Relaxed structures: amorphous Fe67B17P16

A learned potential made each cell by melting and quenching, and DFT then relaxed it at 0 K.

A cell of the glass, with its volume free (B16Fe65P16), relaxed in r2SCAN:
97
Lattice="10.1174 0 0 0 10.1174 0 0 0 10.1174" pbc="T T T"
Fe 2.907 3.845 0.045
B 6.119 2.45 0.189
Fe 3.901 8.77 0.246
Fe 8.24 2.748 0.301
B 6.865 6.968 0.495
Fe 1.57 7.94 0.535
B 9.811 4.173 0.572
B 5.221 7.355 0.875
B 9.856 7.131 1.023
Fe 8.396 5.649 1.086
B 8.136 10.032 1.21
Fe 0.971 2.764 1.284
Fe 2.037 0.322 1.461
Fe 1.065 5.313 1.51
Fe 5.059 3.627 1.606
Fe 6.277 9.042 1.564
Fe 3.696 6.106 1.741
Fe 10.063 9.217 1.719
P 4.461 0.159 1.935
Fe 6.489 1.394 1.992
Fe 8.179 7.845 2.058
Fe 9.43 1.39 2.186
P 2.667 4.021 2.265
Fe 6.149 6.473 2.504
Fe 9.164 3.81 2.644
P 2.245 8.416 2.575
P 6.964 4.378 2.738
Fe 3.671 1.998 2.784
Fe 0.438 7.144 2.873
Fe 4.501 8.247 3.111
P 1.35 1.553 3.254
Fe 8.09 9.927 3.386
B 6.773 8.296 3.626
P 8.008 2.071 3.755
P 0.392 5.148 3.829
B 9.133 8.166 3.823
Fe 8.207 6.183 3.892
P 4.385 6.189 4.037
Fe 0.732 9.484 4.014
Fe 3.119 0.033 4.072
Fe 5.949 2.756 4.136
Fe 3.761 4.074 4.131
Fe 5.733 0.087 4.344
Fe 2.486 7.401 4.612
Fe 9.915 1.723 4.797
B 4.215 1.844 4.826
Fe 6.078 5.001 4.915
Fe 8.386 3.904 5.18
Fe 0.045 6.951 5.235
Fe 2.226 2.18 5.276
Fe 5.908 7.499 5.421
Fe 8.008 8.676 5.483
Fe 1.854 4.67 5.574
P 4.047 8.813 5.595
B 5.576 1.673 5.944
P 9.748 9.998 5.906
Fe 7.654 1.398 5.957
B 6.476 3.239 6.166
Fe 4.323 3.433 6.312
Fe 7.851 6.173 6.302
P 0.367 3.1 6.422
Fe 3.902 6.278 6.423
Fe 1.761 8.876 6.38
B 1.619 6.532 6.531
Fe 3.83 0.713 6.692
Fe 6.163 9.816 6.986
Fe 5.869 4.936 7.342
Fe 10.018 5.172 7.257
Fe 9.58 7.521 7.445
B 7.393 7.99 7.405
B 5.914 7.011 7.541
Fe 0.719 1.027 7.559
Fe 7.972 3.746 7.629
Fe 2.596 2.567 7.715
Fe 4.239 8.386 7.742
Fe 8.572 9.688 7.807
Fe 2.39 4.992 7.916
Fe 5.861 2.128 8.073
P 8.325 1.66 8.314
Fe 2.125 7.414 8.293
B 4.872 0.032 8.711
P 4.488 3.803 8.703
Fe 7.647 6.249 8.696
Fe 0.126 3.151 8.848
P 0.526 8.991 8.784
Fe 2.604 10.011 8.798
Fe 4.775 6.234 9.242
Fe 6.193 8.384 9.175
B 8.734 4.628 9.357
Fe 0.147 6.056 9.457
Fe 6.939 0.547 9.717
P 1.847 1.781 9.715
Fe 9.752 0.694 9.949
Fe 8.535 8.331 9.887
Fe 6.505 4.536 9.991
P 2.471 6.032 9.955
Fe 4.305 1.537 10.054

A cell of the glass, with its volume free (B18Fe69P16), relaxed in r2SCAN:
103
Lattice="10.3136 0 0 0 10.3136 0 0 0 10.3136" pbc="T T T"
Fe 8.595 0.929 0.1
Fe 8.422 3.572 0.157
Fe 0.489 4.064 0.42
B 6.568 0.654 0.478
Fe 7.151 8.921 0.593
Fe 7.48 6.325 0.748
Fe 2.268 8.155 0.733
B 2.704 0.032 0.941
Fe 9.895 7.474 0.94
Fe 4.826 10.065 1.139
Fe 5.029 7.007 1.165
B 9.305 5.26 1.363
Fe 6.399 2.362 1.462
P 6.079 4.668 1.526
Fe 1.28 1.618 1.551
Fe 3.785 1.988 1.683
B 1.276 9.775 1.843
Fe 9.514 9.784 1.834
P 2.087 3.726 2.009
Fe 3.887 4.886 2.047
Fe 1.104 6.006 2.062
B 8.237 8.098 2.138
Fe 9.19 1.933 2.16
Fe 7.157 0.032 2.475
P 3.132 6.951 2.545
Fe 7.919 4.084 2.704
Fe 0 4.063 2.799
Fe 8.9 6.396 3.049
Fe 6.537 7.7 3.033
Fe 2.928 10.202 3.094
B 7.379 2.032 3.326
Fe 1.04 8.11 3.271
P 5.044 9.321 3.294
Fe 5.248 1.267 3.522
Fe 0.466 0.32 3.643
B 0.784 2.27 3.552
Fe 5.541 3.621 3.584
B 8.604 0.521 3.801
Fe 3.045 2.843 3.94
P 6.989 5.643 4.042
Fe 8.998 8.679 4.006
Fe 4.807 6.088 4.08
Fe 2.336 5.517 4.304
Fe 9.222 2.364 4.506
Fe 3.204 7.989 4.503
B 9.908 6.828 4.722
P 0.731 3.838 4.911
Fe 6.81 9.411 4.9
Fe 8.881 4.853 5.003
B 4.151 4.402 5.065
Fe 6.848 1.45 5.243
P 1.907 9.717 5.218
Fe 4.234 10.21 5.399
Fe 1.471 1.61 5.544
P 5.172 7.852 5.474
Fe 9.448 0.2 5.755
Fe 6.16 4.333 5.842
Fe 0.91 7.835 5.826
Fe 4.445 2.417 5.853
P 8.049 2.991 6.217
Fe 2.479 4.013 6.269
Fe 8.98 8.078 6.385
Fe 4.409 6.03 6.612
Fe 10.269 5.753 6.695
Fe 6.876 6.641 6.676
Fe 10.277 3.241 6.899
P 2.16 6.225 6.921
Fe 3.129 8.35 7
P 7.536 9.849 6.966
B 0.248 1.329 7.328
Fe 5.456 8.893 7.387
P 4.694 0.82 7.538
Fe 1.449 10.019 7.473
Fe 6.235 2.64 7.702
Fe 8.182 4.521 7.715
B 8.702 6.553 7.745
B 6.139 4.957 7.779
Fe 2.473 1.979 7.879
Fe 4.181 4.063 8.037
Fe 9.404 10.105 8.14
Fe 8.582 2.057 8.261
Fe 1.485 4.545 8.507
Fe 0.204 7.803 8.483
Fe 7.622 8.059 8.65
Fe 6.555 0.211 8.832
B 9.799 3.807 8.831
B 7.354 5.932 8.854
B 2.105 8.68 8.88
Fe 5.426 6.509 8.957
Fe 3.033 6.845 8.951
Fe 3.579 9.982 9.25
Fe 0.474 1.995 9.353
Fe 9.388 5.751 9.491
Fe 4.759 1.829 9.689
B 6.936 2.106 9.719
Fe 6.129 4.071 9.686
P 5.328 8.564 9.689
B 2.474 1.277 10.025
P 9.138 9.081 9.987
Fe 0.951 9.983 10.043
P 4.044 5.194 10.13
P 1.237 6.218 10.118
Fe 2.819 3.286 10.164

A cell of the glass, with its volume free (B16Fe65P16), relaxed in r2SCAN:
97
Lattice="10.1676 0 0 0 10.1676 0 0 0 10.1676" pbc="T T T"
Fe 4.361 8.018 0.018
Fe 2.45 3.393 0.194
B 6.379 1.993 0.276
B 6.553 7.286 0.284
B 3.398 9.984 0.282
Fe 4.935 5.566 0.415
Fe 2.356 6.138 0.436
Fe 9.937 2.681 0.452
B 6.149 8.961 0.558
P 9.468 4.981 0.961
Fe 4.26 1.795 1.146
Fe 8.073 8.513 1.062
Fe 1.816 0.899 1.194
B 7.908 2.088 1.237
Fe 9.374 0.582 1.541
Fe 7.499 5.842 1.489
Fe 6.739 0.401 1.79
Fe 0.046 7.799 1.754
Fe 2.405 8.589 1.852
Fe 4.589 9.583 1.881
Fe 1.146 4.279 2.008
Fe 6.205 3.173 2.122
Fe 3.909 6.844 2.341
Fe 8.668 3.547 2.445
Fe 6.259 7.783 2.492
P 2.614 2.695 2.553
P 5.559 5.39 2.685
P 1.715 6.403 2.777
B 8.383 7.332 2.855
P 0.763 9.725 2.931
P 5.077 1.236 3.206
Fe 0.424 1.867 3.176
Fe 9.705 5.758 3.153
Fe 3.278 4.721 3.445
Fe 8.627 9.333 3.362
Fe 2.805 0.612 3.535
Fe 7.981 1.578 3.626
P 4.167 8.515 3.746
Fe 7.448 5.788 4.057
B 7.412 7.841 4.291
Fe 6.305 9.693 4.253
P 9.851 3.779 4.401
P 6.25 2.791 4.592
Fe 1.869 2.993 4.874
Fe 5.376 4.898 4.865
Fe 1.145 5.553 4.982
Fe 9.371 7.483 4.96
Fe 3.337 6.668 5.112
B 8.566 0.04 5.196
Fe 5.612 7.424 5.224
Fe 0.525 9.793 5.196
Fe 4.672 1.242 5.421
B 9.15 5.411 5.366
Fe 9.534 1.815 5.536
Fe 3.262 9.118 5.581
P 2.461 0.943 5.693
P 3.321 4.497 5.836
P 1.396 7.731 5.938
Fe 7.113 1.146 6.088
Fe 7.96 3.648 6.069
Fe 7.533 8.686 6.265
Fe 5.442 3.342 6.644
Fe 7.41 5.93 6.584
Fe 0.319 4.033 6.822
Fe 1.036 1.667 7.128
Fe 9.835 6.428 7.134
Fe 5.327 9.656 7.104
Fe 9.211 10.128 7.311
Fe 2.166 5.887 7.48
P 5.89 7.413 7.47
Fe 3.664 7.855 7.534
Fe 1.759 9.557 7.456
Fe 4.724 5.412 7.579
P 4.451 1.633 7.683
Fe 2.752 3.454 7.804
B 7.193 0.097 7.88
B 6.951 4.07 7.941
B 8.576 4.832 8.118
Fe 9.045 2.648 8.159
Fe 6.659 2.025 8.273
B 3.554 9.477 8.732
B 1.02 2.748 8.846
Fe 7.42 8.464 8.761
Fe 6.646 5.848 8.976
B 3.686 6.478 9.034
Fe 2.777 1.264 9.084
P 0.832 6.958 9.051
Fe 0.368 4.695 9.22
B 3.398 4.823 9.221
Fe 0.393 0.737 9.272
Fe 4.979 3.364 9.375
Fe 5.303 0.33 9.564
Fe 8.79 6.572 9.575
Fe 8.05 0.746 9.713
P 9.529 8.981 9.651
Fe 1.744 8.848 9.777
Fe 7.652 3.769 10.027

A cell of the glass, with its volume free (B18Fe69P16), relaxed in r2SCAN:
103
Lattice="10.3033 0 0 0 10.3033 0 0 0 10.3033" pbc="T T T"
Fe 9.78 1.015 0.085
Fe 1.762 2.621 0.097
P 3.34 4.366 0.186
Fe 1.109 5.092 0.216
Fe 6.977 1.107 0.265
Fe 8.16 3.221 0.46
P 4.777 7.811 0.59
B 1.68 7.224 0.687
Fe 5.087 5.643 0.827
Fe 7.169 7.241 0.91
Fe 5.433 3.124 1.041
B 9.417 7.577 1.083
Fe 0.44 9.186 1.191
Fe 8.284 9.558 1.316
Fe 4.857 10.089 1.347
P 3.421 1.617 1.455
P 6.959 4.851 1.584
Fe 9.114 5.563 1.585
Fe 2.78 8.678 1.639
Fe 10.189 3.25 1.737
Fe 2.954 6.081 2.118
Fe 8.811 1.423 2.307
Fe 2.713 3.585 2.303
Fe 1.013 1.123 2.383
P 6.616 1.31 2.454
Fe 0.768 7.045 2.463
P 0.908 4.927 2.677
Fe 4.879 7.583 2.847
P 6.841 8.572 2.751
B 9.698 9.99 3.021
Fe 5.089 4.79 3.184
Fe 9.045 7.941 3.15
Fe 4.898 2.438 3.291
Fe 7.429 3.429 3.284
Fe 7.167 6.3 3.309
Fe 3.145 0.755 3.445
B 3.515 9.03 3.588
B 9.386 2.828 3.698
Fe 5.372 10.081 3.73
Fe 1.241 9.247 3.813
Fe 7.776 10.215 3.971
Fe 9.384 4.992 4.066
Fe 1.111 3.12 4.206
Fe 2.621 7.26 4.407
P 2.982 4.942 4.494
B 0.38 7.317 4.492
B 1.563 0.954 4.565
Fe 9.921 1.081 4.626
B 4.664 8.396 4.825
Fe 5.001 6.348 5.009
Fe 6.864 8.059 4.979
Fe 7.08 4.951 5.236
P 4.413 1.426 5.263
Fe 9.454 9.165 5.301
Fe 6.537 2.393 5.395
Fe 9.02 6.88 5.579
Fe 3.155 9.648 5.557
Fe 8.982 3.092 5.747
Fe 4.594 3.838 5.776
B 1.049 10.176 5.906
Fe 0.832 5.421 5.96
Fe 5.95 10.249 6.02
P 8.123 0.811 6.141
Fe 2.447 1.643 6.317
P 0.872 3.119 6.425
Fe 1.017 8.031 6.365
B 8.807 5.056 6.524
Fe 3.2 5.902 6.824
Fe 5.061 8.073 6.847
P 5.438 5.515 7.055
Fe 7.319 6.587 7.115
B 9.363 8.144 7.25
Fe 7.074 3.84 7.359
P 2.98 8.116 7.418
Fe 4.716 2.08 7.472
Fe 7.431 9.05 7.564
Fe 9.646 10.154 7.634
Fe 1.946 10.079 7.797
Fe 10.021 4.078 8.045
Fe 2.539 3.738 8.109
Fe 9.526 6.36 8.107
P 5.34 10.095 8.131
P 1.399 5.835 8.222
Fe 0.732 1.812 8.386
B 2.816 1.598 8.468
Fe 8.491 1.995 8.49
Fe 4.804 4.318 8.781
Fe 5.563 6.892 8.925
B 7.622 7.27 9.039
P 6.364 2.74 9.19
Fe 1.28 8.065 9.178
Fe 3.846 8.939 9.27
B 0.526 9.933 9.35
B 8.179 0.008 9.384
Fe 7.275 5.138 9.549
Fe 9.162 8.54 9.512
Fe 4.532 1.252 9.692
Fe 3.102 6.487 9.696
Fe 6.451 9.125 9.783
B 10.054 3.098 9.865
B 9.38 4.798 9.927
B 8.934 6.538 10.073
Fe 2.296 0.293 10.194
